Relaxed structures from a DFT study of Ta on Mo's site in free-standing monolayer 2H-MoS2

They can include metastable forms and reference structures, such as a clean host or a free molecule. Learned potentials proposed many of the starting structures, and made any amorphous part.

A slab (Mo35S72Ta, charge +2, net moment 1 μB), relaxed in HSE06:
108
Lattice="18.902 0 0 -9.451 16.3696 0 0 0 19" pbc="T T F"
S 6.311 1.82 7.95
S 9.448 1.817 7.947
S 12.593 1.824 7.948
S -1.583 4.586 7.943
S 1.587 4.583 7.941
S -3.151 7.283 7.948
S 6.306 7.273 7.949
S 9.448 7.27 7.949
S 12.599 7.278 7.949
S -4.723 9.996 7.947
S -1.574 10.007 7.948
S 1.577 10.002 7.948
S 4.718 9.995 7.947
S -3.14 12.723 7.949
S -0.003 12.726 7.947
S 3.141 12.726 7.948
S -7.819 15.435 7.942
S -4.692 15.444 7.944
S 4.687 15.443 7.945
S 7.82 15.438 7.941
S -1.568 15.46 7.949
S 1.569 15.455 7.95
S 3.155 1.824 7.964
S 15.752 1.819 7.962
S 0 1.866 7.96
S 4.731 4.549 7.95
S 11.027 4.546 7.95
S 14.168 4.549 7.951
S 7.878 4.551 7.951
S -0.002 7.285 7.95
S 3.154 7.286 7.95
S 7.873 9.999 7.95
S 11.032 9.994 7.951
S -6.291 12.716 7.952
S 6.293 12.71 7.952
S 9.45 12.714 7.95
Mo 6.31 -0.001 9.5
Mo 12.587 0.009 9.499
Mo 4.736 2.728 9.501
Mo 7.882 2.732 9.5
Mo 11.017 2.725 9.499
Mo 14.177 2.724 9.499
Mo -1.589 2.795 9.5
Mo 1.586 2.793 9.501
Mo 0.005 5.466 9.5
Mo 3.159 5.47 9.501
Mo 6.298 5.457 9.501
Mo 9.456 5.453 9.5
Mo 12.598 5.466 9.5
Mo 15.74 5.467 9.5
Mo -4.722 8.181 9.5
Mo -1.577 8.195 9.5
Mo 1.572 8.188 9.5
Mo 4.732 8.182 9.5
Mo 7.878 8.186 9.5
Mo 11.019 8.176 9.5
Mo -6.291 10.905 9.5
Mo -3.152 10.905 9.499
Mo 0.005 10.909 9.499
Mo 3.148 10.914 9.499
Mo 6.286 10.895 9.5
Mo 9.456 10.9 9.5
Mo -4.711 13.629 9.5
Mo -1.569 13.642 9.499
Mo 1.565 13.633 9.499
Mo 4.718 13.628 9.499
Mo 7.871 13.621 9.5
Mo 11.027 13.611 9.5
Mo 6.238 16.343 9.5
Ta 9.454 16.33 9.501
Mo -6.237 16.35 9.501
Mo 0.004 16.368 9.499
S 3.155 1.824 11.037
S 15.752 1.819 11.037
S -0.001 1.866 11.041
S 11.027 4.546 11.049
S 14.168 4.549 11.048
S 7.878 4.551 11.049
S -0.002 7.285 11.05
S 7.873 9.999 11.049
S 11.032 9.994 11.049
S -6.29 12.716 11.048
S -3.139 12.723 11.05
S 6.293 12.711 11.047
S 9.449 12.714 11.05
S -1.567 15.46 11.05
S 1.569 15.455 11.048
S 6.312 1.82 11.051
S 9.449 1.817 11.052
S 12.593 1.824 11.05
S 4.731 4.549 11.051
S -1.583 4.586 11.057
S 1.586 4.583 11.059
S -3.151 7.283 11.051
S 3.154 7.286 11.05
S 6.306 7.274 11.051
S 9.448 7.27 11.051
S 12.599 7.278 11.05
S -4.723 9.996 11.052
S -1.574 10.007 11.051
S 1.577 10.003 11.051
S 4.718 9.996 11.053
S -0.002 12.726 11.051
S 3.141 12.726 11.051
S -7.819 15.435 11.059
S -4.691 15.443 11.056
S 4.687 15.444 11.053
S 7.819 15.437 11.059

A slab (Mo35S72Ta, charge -1), relaxed in r2SCAN+rVV10:
108
Lattice="19.0338 0 0 -9.5169 16.4837 0 0 0 19" pbc="T T F"
S 3.176 1.833 7.948
S 6.347 1.83 7.946
S 9.517 1.83 7.945
S 12.688 1.83 7.945
S 15.859 1.833 7.948
S 0.001 1.864 7.928
S -1.588 4.59 7.943
S 1.589 4.59 7.943
S 4.758 4.581 7.946
S 7.931 4.578 7.945
S 11.104 4.578 7.945
S 14.276 4.581 7.945
S -3.171 7.33 7.943
S 0 7.331 7.944
S 3.171 7.33 7.944
S 6.343 7.326 7.945
S 9.517 7.326 7.945
S 12.691 7.327 7.945
S -4.754 10.072 7.943
S -1.584 10.074 7.943
S 1.585 10.074 7.944
S 4.754 10.072 7.943
S 7.929 10.073 7.945
S 11.106 10.073 7.945
S -6.336 12.812 7.944
S -3.168 12.818 7.944
S 0 12.819 7.944
S 3.169 12.818 7.944
S 6.337 12.813 7.943
S 9.517 12.817 7.947
S -7.901 15.551 7.929
S -4.747 15.564 7.943
S -1.583 15.564 7.944
S 1.583 15.565 7.943
S 4.749 15.565 7.943
S 7.902 15.551 7.929
Ta 0.001 0 9.5
Mo 3.194 -0.001 9.5
Mo 15.841 0 9.5
Mo 4.762 2.749 9.5
Mo 7.932 2.746 9.5
Mo 11.103 2.746 9.5
Mo 14.273 2.749 9.5
Mo -1.596 2.765 9.5
Mo 1.597 2.765 9.5
Mo -3.172 5.503 9.5
Mo 0 5.503 9.5
Mo 3.172 5.503 9.501
Mo 6.344 5.495 9.5
Mo 9.517 5.494 9.5
Mo 12.69 5.496 9.5
Mo -4.756 8.243 9.5
Mo -1.585 8.245 9.5
Mo 1.585 8.245 9.5
Mo 4.756 8.243 9.5
Mo 7.93 8.241 9.5
Mo 11.104 8.241 9.5
Mo -6.337 10.984 9.5
Mo -3.168 10.987 9.5
Mo 0 10.989 9.5
Mo 3.169 10.988 9.5
Mo 6.337 10.985 9.5
Mo 9.517 10.986 9.5
Mo -7.92 13.717 9.5
Mo -4.751 13.732 9.5
Mo -1.583 13.734 9.5
Mo 1.584 13.734 9.5
Mo 4.752 13.732 9.5
Mo 7.921 13.717 9.5
Mo -3.164 16.479 9.5
Mo 0 16.481 9.5
Mo 3.165 16.479 9.5
S 3.176 1.833 11.053
S 6.347 1.83 11.055
S 9.518 1.83 11.055
S 12.688 1.83 11.055
S 15.859 1.833 11.052
S 0 1.864 11.071
S -1.589 4.589 11.057
S 1.589 4.589 11.057
S 4.758 4.581 11.055
S 7.931 4.578 11.055
S 11.104 4.578 11.055
S 14.276 4.581 11.055
S -3.171 7.33 11.057
S 0 7.33 11.057
S 3.171 7.33 11.057
S 6.343 7.327 11.055
S 9.517 7.326 11.055
S 12.691 7.327 11.055
S -4.754 10.071 11.057
S -1.584 10.074 11.057
S 1.585 10.074 11.057
S 4.754 10.072 11.057
S 7.928 10.073 11.055
S 11.106 10.072 11.054
S -6.336 12.812 11.057
S -3.168 12.818 11.057
S 0.001 12.818 11.057
S 3.169 12.818 11.056
S 6.337 12.813 11.057
S 9.517 12.817 11.053
S -7.901 15.551 11.071
S -4.748 15.565 11.058
S -1.582 15.564 11.057
S 1.583 15.564 11.057
S 4.748 15.564 11.057
S 7.903 15.551 11.072

A slab (Mo35S72Ta, charge -1), relaxed in HSE06:
108
Lattice="18.902 0 0 -9.451 16.3696 0 0 0 19" pbc="T T F"
S 0 1.859 7.933
S -7.841 15.44 7.933
S 7.84 15.44 7.934
S 3.154 1.821 7.956
S 6.303 1.817 7.953
S 9.451 1.817 7.953
S 12.599 1.817 7.953
S 15.748 1.821 7.957
S 4.726 4.55 7.953
S 7.876 4.547 7.953
S 11.026 4.547 7.953
S 14.177 4.55 7.953
S -1.579 4.559 7.951
S 1.578 4.559 7.951
S -3.149 7.28 7.951
S 0 7.28 7.952
S 3.15 7.28 7.951
S 6.3 7.276 7.953
S 9.451 7.275 7.953
S 12.602 7.276 7.953
S -4.721 10.002 7.951
S -1.573 10.005 7.951
S 1.574 10.005 7.951
S 4.721 10.002 7.951
S 7.874 10.002 7.953
S 11.028 10.002 7.953
S -6.291 12.723 7.951
S -3.146 12.729 7.951
S 0 12.73 7.951
S 3.146 12.729 7.952
S 6.292 12.723 7.951
S 9.451 12.728 7.957
S -4.713 15.457 7.95
S -1.571 15.457 7.951
S 1.571 15.457 7.951
S 4.713 15.457 7.951
Ta 0 0 9.5
Mo 3.175 0 9.5
Mo 15.727 0 9.5
Mo -1.588 2.749 9.5
Mo 1.588 2.749 9.5
Mo 4.73 2.73 9.499
Mo 7.878 2.728 9.499
Mo 11.025 2.728 9.5
Mo 14.173 2.731 9.5
Mo -3.151 5.466 9.5
Mo 0 5.466 9.5
Mo 3.151 5.466 9.5
Mo 6.301 5.458 9.499
Mo 9.451 5.456 9.5
Mo 12.601 5.458 9.5
Mo -4.723 8.186 9.5
Mo -1.574 8.189 9.5
Mo 1.575 8.189 9.5
Mo 4.723 8.186 9.5
Mo 7.875 8.184 9.5
Mo 11.027 8.184 9.5
Mo -6.293 10.907 9.5
Mo -3.146 10.911 9.5
Mo 0 10.913 9.5
Mo 3.147 10.912 9.5
Mo 6.293 10.907 9.5
Mo 9.451 10.908 9.5
Mo -7.864 13.62 9.5
Mo -4.718 13.637 9.5
Mo -1.572 13.639 9.5
Mo 1.572 13.639 9.5
Mo 4.718 13.637 9.5
Mo 7.864 13.619 9.5
Mo -3.142 16.366 9.499
Mo 0 16.367 9.5
Mo 3.142 16.365 9.5
S 3.155 1.821 11.043
S 6.303 1.818 11.046
S 9.451 1.817 11.046
S 12.599 1.818 11.046
S 15.748 1.821 11.043
S 4.726 4.55 11.046
S 7.876 4.547 11.046
S 11.026 4.547 11.046
S -1.579 4.56 11.049
S 1.579 4.559 11.049
S 14.176 4.55 11.046
S -3.149 7.28 11.048
S 0 7.28 11.048
S 3.15 7.28 11.048
S 6.3 7.276 11.046
S 9.451 7.275 11.046
S 12.602 7.276 11.047
S -4.721 10.002 11.048
S -1.573 10.005 11.048
S 1.574 10.004 11.048
S 4.721 10.002 11.048
S 7.873 10.002 11.046
S 11.029 10.002 11.046
S -6.291 12.723 11.049
S -3.146 12.729 11.048
S 0 12.73 11.048
S 3.146 12.729 11.048
S 6.292 12.723 11.049
S 9.451 12.727 11.044
S -4.713 15.457 11.049
S -1.571 15.457 11.048
S 1.571 15.457 11.048
S 4.713 15.457 11.049
S 0 1.859 11.067
S -7.84 15.44 11.066
S 7.841 15.44 11.067

A slab (Mo35S72Ta, charge -2, net moment 1 μB), relaxed in r2SCAN+rVV10:
108
Lattice="19.0338 0 0 -9.5169 16.4837 0 0 0 19" pbc="T T F"
S 3.176 1.833 7.947
S 6.345 1.83 7.947
S 9.517 1.829 7.947
S 12.69 1.83 7.948
S 15.859 1.832 7.949
S 0.001 1.863 7.929
S -1.588 4.588 7.944
S 1.588 4.589 7.944
S 4.758 4.579 7.946
S 7.932 4.579 7.946
S 11.103 4.579 7.947
S 14.277 4.579 7.947
S -3.172 7.33 7.945
S 0 7.329 7.946
S 3.173 7.33 7.945
S 6.343 7.327 7.947
S 9.517 7.325 7.946
S 12.691 7.327 7.946
S -4.755 10.071 7.945
S -1.584 10.074 7.946
S 1.585 10.075 7.946
S 4.755 10.071 7.946
S 7.93 10.074 7.948
S 11.104 10.074 7.948
S -6.336 12.814 7.945
S -3.17 12.819 7.946
S 0 12.818 7.946
S 3.171 12.82 7.947
S 6.337 12.814 7.945
S 9.517 12.817 7.948
S -7.903 15.551 7.93
S -4.748 15.564 7.944
S -1.582 15.566 7.945
S 1.583 15.566 7.946
S 4.75 15.564 7.946
S 7.903 15.552 7.931
Ta 0 0 9.5
Mo 3.194 0.001 9.499
Mo 15.841 0.001 9.501
Mo 4.76 2.747 9.499
Mo 7.932 2.746 9.499
Mo 11.103 2.747 9.5
Mo 14.275 2.748 9.5
Mo -1.597 2.764 9.5
Mo 1.599 2.764 9.499
Mo -3.171 5.502 9.499
Mo 0.001 5.501 9.499
Mo 3.171 5.501 9.499
Mo 6.345 5.495 9.499
Mo 9.517 5.494 9.499
Mo 12.689 5.495 9.499
Mo -4.757 8.242 9.499
Mo -1.586 8.244 9.499
Mo 1.586 8.244 9.499
Mo 4.757 8.243 9.499
Mo 7.93 8.241 9.499
Mo 11.104 8.241 9.499
Mo -6.337 10.986 9.499
Mo -3.17 10.988 9.499
Mo 0 10.989 9.5
Mo 3.17 10.988 9.5
Mo 6.338 10.986 9.5
Mo 9.517 10.988 9.5
Mo -4.753 13.733 9.5
Mo -1.584 13.735 9.5
Mo 1.585 13.735 9.5
Mo 4.753 13.733 9.501
Mo 7.923 13.717 9.501
Mo 11.112 13.717 9.5
Mo -3.166 16.479 9.499
Mo 0 16.482 9.5
Mo 3.167 16.478 9.501
S 3.176 1.833 11.051
S 6.345 1.83 11.051
S 9.517 1.83 11.052
S 12.689 1.83 11.052
S 15.859 1.834 11.052
S 0.001 1.863 11.069
S -1.587 4.589 11.054
S 1.588 4.589 11.054
S 4.758 4.579 11.051
S 7.932 4.579 11.052
S 11.103 4.579 11.052
S 14.277 4.58 11.052
S -3.172 7.33 11.054
S 0 7.328 11.053
S 3.173 7.33 11.053
S 6.343 7.326 11.052
S 9.517 7.325 11.052
S 12.691 7.327 11.052
S -4.754 10.07 11.053
S -1.584 10.074 11.053
S 1.584 10.074 11.053
S 4.755 10.07 11.054
S 7.93 10.073 11.052
S 11.105 10.073 11.051
S -6.336 12.813 11.055
S -3.17 12.819 11.053
S 0 12.818 11.054
S 3.17 12.819 11.054
S 6.337 12.814 11.056
S 9.518 12.817 11.052
S -7.902 15.552 11.069
S -4.749 15.564 11.055
S -1.582 15.566 11.054
S 1.582 15.566 11.054
S 4.749 15.564 11.056
S 7.905 15.552 11.071

A slab (Mo35S72Ta, charge +1), relaxed in rev-vdW-DF2:
108
Lattice="19.0201 0 0 -9.5101 16.4719 0 0 0 19" pbc="T T F"
S 3.182 1.839 7.933
S 6.349 1.83 7.931
S 9.507 1.83 7.929
S 12.676 1.835 7.93
S 15.856 1.827 7.942
S -0.005 1.872 7.934
S -1.589 4.609 7.927
S 1.596 4.593 7.933
S 4.756 4.58 7.932
S 7.926 4.579 7.928
S 11.096 4.575 7.93
S 14.259 4.577 7.93
S -3.169 7.327 7.93
S 0 7.33 7.928
S 3.172 7.331 7.926
S 6.342 7.32 7.93
S 9.507 7.318 7.928
S 12.679 7.323 7.929
S -4.751 10.061 7.928
S -1.583 10.07 7.928
S 1.586 10.066 7.929
S 4.747 10.059 7.926
S 7.922 10.063 7.931
S 11.1 10.058 7.931
S -6.33 12.801 7.937
S -3.16 12.806 7.928
S -0.002 12.808 7.928
S 3.161 12.807 7.928
S 6.33 12.793 7.933
S 9.509 12.797 7.933
S -7.883 15.533 7.911
S 4.724 15.544 7.927
S 7.887 15.54 7.934
S -4.741 15.553 7.937
S -1.579 15.556 7.928
S 1.58 15.553 7.93
Mo 3.192 0.017 9.5
Mo 12.669 0.007 9.498
Mo 4.767 2.745 9.499
Mo 11.089 2.742 9.498
Mo 14.272 2.741 9.498
Mo -1.59 2.802 9.499
Mo 1.59 2.762 9.5
Mo 7.929 2.753 9.498
Mo 0.006 5.503 9.499
Mo 3.176 5.513 9.499
Mo 6.34 5.49 9.499
Mo 9.513 5.489 9.498
Mo 12.679 5.498 9.498
Mo 15.838 5.497 9.499
Mo -4.752 8.235 9.498
Mo -1.584 8.246 9.498
Mo 1.583 8.238 9.499
Mo 4.756 8.235 9.499
Mo 7.926 8.237 9.498
Mo 11.09 8.229 9.498
Mo -6.332 10.975 9.499
Mo -3.169 10.977 9.498
Mo 0.003 10.979 9.498
Mo 3.168 10.982 9.498
Mo 6.324 10.965 9.499
Mo 9.516 10.97 9.499
Mo -4.736 13.716 9.499
Mo -1.58 13.728 9.498
Mo 1.577 13.72 9.498
Mo 4.748 13.715 9.499
Mo 7.914 13.714 9.499
Mo 11.091 13.699 9.5
Ta -9.467 16.447 9.5
Mo 6.289 16.448 9.499
Mo -3.161 16.468 9.499
Mo 0.002 16.47 9.498
S 3.182 1.839 11.066
S 6.35 1.83 11.067
S 9.507 1.83 11.068
S 12.676 1.835 11.066
S 15.855 1.827 11.056
S -0.005 1.872 11.065
S -1.59 4.61 11.071
S 1.596 4.594 11.065
S 4.757 4.58 11.066
S 7.927 4.58 11.068
S 11.096 4.575 11.066
S 14.259 4.577 11.067
S -3.17 7.327 11.067
S 0 7.331 11.069
S 3.172 7.332 11.071
S 6.342 7.32 11.067
S 9.508 7.317 11.068
S 12.679 7.323 11.068
S -4.751 10.061 11.069
S -1.583 10.07 11.069
S 1.586 10.066 11.068
S 4.746 10.059 11.071
S 7.922 10.063 11.066
S 11.1 10.058 11.067
S -6.329 12.801 11.062
S -3.159 12.805 11.069
S -0.002 12.808 11.069
S 3.161 12.807 11.069
S 6.33 12.793 11.065
S 9.508 12.796 11.066
S -7.883 15.532 11.089
S 4.723 15.543 11.07
S 7.886 15.54 11.065
S -4.74 15.553 11.062
S -1.578 15.556 11.069
S 1.58 15.553 11.066

A slab (Mo80S162Ta, charge +1), relaxed in r2SCAN+rVV10:
243
Lattice="28.5506 0 0 -14.2753 24.7256 0 0 0 19" pbc="T T F"
S 3.184 1.838 7.949
S 6.36 1.835 7.944
S 9.528 1.833 7.943
S 12.693 1.833 7.943
S 15.858 1.833 7.944
S 19.023 1.833 7.944
S 22.191 1.835 7.946
S 0 1.882 7.944
S -1.596 4.614 7.948
S 1.596 4.614 7.947
S 4.769 4.591 7.945
S 7.94 4.584 7.944
S 11.108 4.582 7.944
S 14.276 4.581 7.945
S 17.443 4.582 7.945
S 20.611 4.584 7.945
S 23.782 4.59 7.946
S -3.179 7.348 7.943
S 3.18 7.348 7.943
S 6.352 7.335 7.944
S 9.522 7.33 7.945
S 12.691 7.328 7.945
S 15.86 7.327 7.945
S 19.029 7.329 7.945
S 22.199 7.335 7.945
S 0 7.352 7.943
S -4.762 10.083 7.944
S -1.588 10.088 7.944
S 1.588 10.088 7.944
S 4.763 10.083 7.944
S 7.934 10.076 7.946
S 11.105 10.073 7.946
S 14.275 10.072 7.946
S 17.446 10.072 7.946
S 20.617 10.076 7.945
S -6.344 12.821 7.944
S -3.172 12.826 7.944
S 0 12.828 7.945
S 3.173 12.826 7.945
S 6.345 12.821 7.946
S 9.517 12.817 7.946
S 12.689 12.815 7.946
S 15.861 12.815 7.946
S 19.034 12.816 7.945
S -7.925 15.559 7.943
S -4.754 15.565 7.944
S -1.584 15.568 7.945
S 1.585 15.569 7.945
S 4.754 15.565 7.946
S 7.925 15.559 7.946
S 11.099 15.558 7.946
S 14.275 15.557 7.946
S 17.451 15.557 7.945
S -9.502 18.298 7.942
S -6.333 18.306 7.943
S -3.166 18.311 7.943
S 0.001 18.313 7.945
S 3.167 18.311 7.945
S 6.333 18.306 7.945
S 9.502 18.298 7.945
S 12.684 18.3 7.947
S 15.866 18.3 7.946
S -11.078 21.036 7.947
S -7.909 21.049 7.942
S 7.909 21.049 7.944
S 11.077 21.036 7.949
S -4.745 21.056 7.942
S -1.581 21.06 7.943
S 1.582 21.06 7.944
S 4.745 21.056 7.944
S -12.647 23.785 7.944
S -9.482 23.801 7.946
S -6.322 23.805 7.941
S -3.162 23.808 7.942
S 0 23.809 7.943
S 3.162 23.808 7.944
S 6.323 23.805 7.943
S 9.481 23.8 7.948
S 12.646 23.784 7.944
S 25.367 1.838 7.95
S 14.275 21.048 7.95
Ta -0.001 0.001 9.494
Mo 6.372 -0.001 9.496
Mo 9.531 -0.001 9.498
Mo 12.694 0.001 9.499
Mo 15.857 0.001 9.5
Mo 19.02 -0.001 9.5
Mo 22.179 -0.001 9.498
Mo 11.109 2.75 9.499
Mo 14.275 2.749 9.5
Mo 17.442 2.75 9.5
Mo -1.599 2.785 9.495
Mo 1.6 2.785 9.494
Mo 4.766 2.752 9.496
Mo 7.943 2.751 9.497
Mo 20.608 2.751 9.499
Mo 23.785 2.752 9.497
Mo -3.185 5.518 9.498
Mo 0 5.521 9.497
Mo 3.185 5.519 9.497
Mo 6.354 5.503 9.498
Mo 9.523 5.498 9.5
Mo 12.692 5.497 9.501
Mo 15.859 5.496 9.501
Mo 19.028 5.498 9.501
Mo 22.197 5.503 9.499
Mo 7.936 8.246 9.501
Mo 11.106 8.243 9.502
Mo 14.275 8.242 9.502
Mo 17.445 8.243 9.502
Mo 20.615 8.246 9.501
Mo -4.764 8.254 9.5
Mo -1.589 8.26 9.499
Mo 1.589 8.26 9.499
Mo 4.765 8.254 9.5
Mo -6.348 10.992 9.501
Mo -3.175 10.997 9.501
Mo 0 10.999 9.501
Mo 3.175 10.997 9.501
Mo 6.348 10.992 9.502
Mo 9.519 10.988 9.502
Mo 12.69 10.986 9.503
Mo 15.861 10.986 9.502
Mo 19.032 10.988 9.502
Mo -7.929 13.732 9.501
Mo -4.758 13.737 9.501
Mo -1.586 13.74 9.501
Mo 1.586 13.74 9.502
Mo 4.758 13.737 9.502
Mo 7.929 13.732 9.503
Mo 11.102 13.73 9.502
Mo 14.275 13.729 9.502
Mo 17.449 13.73 9.501
Mo -9.509 16.472 9.499
Mo -6.339 16.477 9.5
Mo -3.169 16.482 9.501
Mo 0 16.484 9.502
Mo 3.17 16.482 9.502
Mo 6.339 16.477 9.502
Mo 9.51 16.472 9.501
Mo 12.687 16.472 9.5
Mo 15.864 16.472 9.5
Mo -11.089 19.208 9.497
Mo -7.916 19.22 9.498
Mo -4.75 19.226 9.499
Mo -1.583 19.229 9.5
Mo 1.583 19.229 9.501
Mo 4.75 19.226 9.501
Mo 7.916 19.22 9.5
Mo 11.089 19.208 9.499
Mo 14.276 19.222 9.498
Mo -12.664 21.947 9.495
Mo 12.664 21.947 9.496
Mo -9.494 21.965 9.495
Mo -6.327 21.972 9.497
Mo -3.164 21.977 9.499
Mo 0 21.978 9.5
Mo 3.164 21.977 9.5
Mo 6.328 21.971 9.5
Mo 9.494 21.965 9.498
Mo -11.064 24.719 9.494
Mo 11.063 24.718 9.496
S 3.183 1.837 11.04
S 6.358 1.834 11.048
S 25.369 1.837 11.041
S 0.001 1.881 11.044
S -1.595 4.612 11.045
S 1.596 4.612 11.045
S 4.767 4.589 11.049
S 23.784 4.589 11.05
S 15.867 18.303 11.05
S -11.078 21.038 11.044
S 11.079 21.038 11.046
S 14.276 21.051 11.042
S -12.647 23.786 11.044
S -9.483 23.801 11.044
S 9.483 23.801 11.046
S 12.647 23.785 11.045
S 9.526 1.832 11.053
S 12.692 1.833 11.056
S 15.858 1.833 11.056
S 19.024 1.833 11.055
S 22.193 1.834 11.05
S 7.938 4.582 11.054
S 11.107 4.58 11.056
S 14.275 4.58 11.057
S 17.444 4.581 11.057
S 20.613 4.583 11.055
S -3.178 7.346 11.054
S 0 7.35 11.053
S 3.179 7.346 11.054
S 6.35 7.333 11.055
S 9.521 7.328 11.057
S 12.691 7.326 11.058
S 15.86 7.327 11.058
S 19.03 7.328 11.057
S 22.201 7.333 11.055
S -4.762 10.082 11.057
S -1.588 10.087 11.056
S 1.588 10.086 11.057
S 4.762 10.082 11.058
S 7.934 10.075 11.058
S 11.105 10.072 11.059
S 14.276 10.071 11.059
S 17.446 10.072 11.058
S 20.617 10.075 11.057
S -6.344 12.821 11.058
S -3.172 12.825 11.058
S 0 12.827 11.058
S 3.172 12.825 11.059
S 6.344 12.821 11.059
S 9.517 12.817 11.059
S 12.689 12.816 11.058
S 15.862 12.816 11.058
S 19.034 12.817 11.057
S -7.925 15.561 11.057
S -4.755 15.566 11.057
S -1.585 15.569 11.058
S 1.585 15.569 11.059
S 4.754 15.566 11.059
S 7.925 15.56 11.059
S 11.1 15.559 11.057
S 14.276 15.56 11.056
S 17.452 15.56 11.055
S -9.502 18.3 11.054
S -6.334 18.308 11.055
S -3.167 18.312 11.057
S 0 18.314 11.058
S 3.167 18.312 11.058
S 6.334 18.307 11.057
S 9.503 18.3 11.056
S 12.685 18.303 11.051
S -7.91 21.051 11.052
S -4.746 21.058 11.054
S -1.582 21.061 11.056
S 1.582 21.061 11.057
S 4.746 21.058 11.057
S 7.91 21.051 11.054
S -6.324 23.805 11.052
S -3.163 23.809 11.055
S 0 23.809 11.056
S 3.163 23.809 11.057
S 6.324 23.805 11.055

A slab (Mo35S72Ta, net moment 1 μB), relaxed in rev-vdW-DF2:
108
Lattice="19.0201 0 0 -9.5101 16.4719 0 0 0 19" pbc="T T F"
S 3.178 1.834 7.934
S 6.345 1.83 7.932
S 9.509 1.83 7.931
S 12.676 1.832 7.932
S 15.851 1.829 7.94
S -0.002 1.87 7.929
S -1.589 4.602 7.928
S 1.593 4.592 7.932
S 4.757 4.579 7.933
S 7.926 4.577 7.931
S 11.095 4.576 7.932
S 14.262 4.578 7.932
S -3.17 7.327 7.931
S 0.001 7.33 7.93
S 3.171 7.328 7.929
S 6.34 7.321 7.932
S 9.509 7.32 7.931
S 12.68 7.322 7.931
S -4.75 10.063 7.93
S -1.583 10.068 7.93
S 1.584 10.067 7.93
S 4.749 10.062 7.929
S 7.923 10.063 7.933
S 11.098 10.062 7.933
S -6.329 12.8 7.934
S -3.163 12.807 7.93
S -0.001 12.809 7.93
S 3.163 12.807 7.93
S 6.33 12.796 7.932
S 9.511 12.802 7.934
S -7.885 15.534 7.914
S 4.731 15.547 7.928
S 7.889 15.538 7.929
S -4.739 15.553 7.934
S -1.579 15.554 7.93
S 1.58 15.554 7.931
Mo 3.195 0.007 9.5
Mo 9.51 -0.001 9.5
Mo 12.67 0.001 9.5
Mo 4.762 2.747 9.5
Mo 7.928 2.748 9.5
Mo 11.092 2.744 9.5
Mo 14.266 2.745 9.499
Mo -1.591 2.789 9.499
Mo 1.594 2.765 9.5
Mo -3.176 5.499 9.499
Mo 0.003 5.503 9.499
Mo 3.174 5.506 9.5
Mo 6.341 5.491 9.5
Mo 9.51 5.49 9.5
Mo 12.679 5.494 9.5
Mo -4.754 8.236 9.5
Mo -1.584 8.242 9.499
Mo 1.585 8.239 9.499
Mo 4.754 8.237 9.5
Mo 7.925 8.235 9.5
Mo 11.094 8.233 9.5
Mo -6.332 10.974 9.5
Mo -3.167 10.978 9.5
Mo 0.001 10.981 9.5
Mo 3.167 10.979 9.5
Mo 6.329 10.97 9.5
Mo 9.512 10.974 9.5
Mo -4.742 13.719 9.5
Mo -1.581 13.725 9.5
Mo 1.58 13.722 9.5
Mo 4.747 13.718 9.5
Mo 7.913 13.708 9.5
Mo 11.101 13.702 9.5
Ta -9.483 16.455 9.5
Mo -3.16 16.469 9.5
Mo 6.299 16.456 9.5
S 3.178 1.834 11.065
S 6.345 1.83 11.067
S 9.509 1.83 11.068
S 12.677 1.832 11.067
S 15.851 1.83 11.058
S -0.002 1.871 11.07
S -1.589 4.602 11.071
S 1.593 4.592 11.067
S 4.756 4.579 11.067
S 7.926 4.577 11.068
S 11.095 4.576 11.067
S 14.262 4.578 11.067
S -3.17 7.327 11.068
S 0.001 7.33 11.069
S 3.171 7.328 11.07
S 6.34 7.321 11.068
S 9.509 7.319 11.068
S 12.68 7.322 11.068
S -4.75 10.062 11.07
S -1.583 10.068 11.069
S 1.584 10.067 11.069
S 4.749 10.062 11.071
S 7.923 10.063 11.067
S 11.098 10.061 11.067
S -6.329 12.8 11.066
S -3.162 12.807 11.069
S -0.001 12.809 11.069
S 3.163 12.807 11.069
S 6.33 12.796 11.067
S 9.511 12.802 11.066
S -7.885 15.534 11.086
S 4.731 15.547 11.071
S 7.889 15.538 11.071
S -4.739 15.553 11.066
S -1.579 15.554 11.07
S 1.58 15.554 11.068
